Computed properties of Na2NbCl2Br4 (C2/m)

Na2NbCl2Br4 was modelled from K2NbCl2Br4 (C2/m; itself a constructed crystal) by replacing K by Na.

The geometry is from r2SCAN (VASP, 450 eV cutoff) under symmetry constraints. Values from PBEsol (VASP) and the machine-learned potential SevenNet-0 follow a separate relaxation.

Computing times, on virtual CPUs of a shared Intel Xeon server
Method | k-points | One run
r2SCAN (VASP) | 6×6×6 | not given
r2SCAN (GPAW) | 6×6×6 | 4.7 min on 8 CPUs
PBEsol (VASP) | 6×6×6 | not given
MVS (VASP) | 6×6×6 | not given
SevenNet-0 | n/a | under 1 s on 1 CPU
PBEsol+DMFT (w2dynamics) | 6×6×6 | not given
One run is the wall time to compute the 9-atom cell from scratch, at fixed geometry with those k-points, plus any analysis of its bands, orbitals and charges, which differs between methods. DMFT's k-points and times are for primitive cells, which can have fewer atoms, and one run covers its bands and all the iterations of its loop.

The formation energy's elemental references include the Br2 molecule. The density of states is a broadened average over interpolated bands, and can be 20% or more from the value at the Fermi level itself. The k-mesh alone can make changes of about 3% in the density of states, so its trend here is hardly resolved.

The crystal is monoclinic (C2/m). Its primitive cell in extended XYZ format, in Å:
9
Lattice="5.8979 -3.6969 0.2189 5.8979 3.6969 0.2189 -3.838 0 5.802" pbc="T T T"
Cl 2.338 0 0.553
Cl 5.619 0 5.686
Na 0.122 0 4.111
Na 7.836 0 2.129
Br 5.478 -1.873 1.999
Br 2.48 1.873 4.241
Br 2.48 -1.873 4.241
Br 5.478 1.873 1.999
Nb 0 0 0

Method | Formation energy (eV/atom) | Volume per atom (Å³) | Density of states within 0.4 eV of E_F (states/eV per atom)
r2SCAN | −1.529 | 28.80 | 0.78
PBEsol | −1.350 | 27.61 | 0.77
SevenNet-0 | −1.387 | 31.53 | n/a

It has no band gap in r2SCAN, and the states at the Fermi level are mainly Nb d. The hybrid HSE06 in the program VASP has no result, as it failed a test of convergence. Dynamical mean-field theory (PBEsol+DMFT in w2dynamics; U = 3.1 eV and J = 0.48 eV on Nb d; a static U of 3 eV on Br p and 4 eV on Cl p) describes the paramagnet at 600 K. Such results depend on U and J, and some true Mott insulators stay metals. The paramagnet is a bad metal, in which d electrons of Nb scatter too strongly to form quasiparticles, so it has no mass enhancement. It has unscreened d moments of up to 0.9 μB.

At 0 K, SevenNet-0 finds almost no stiffness against one strain.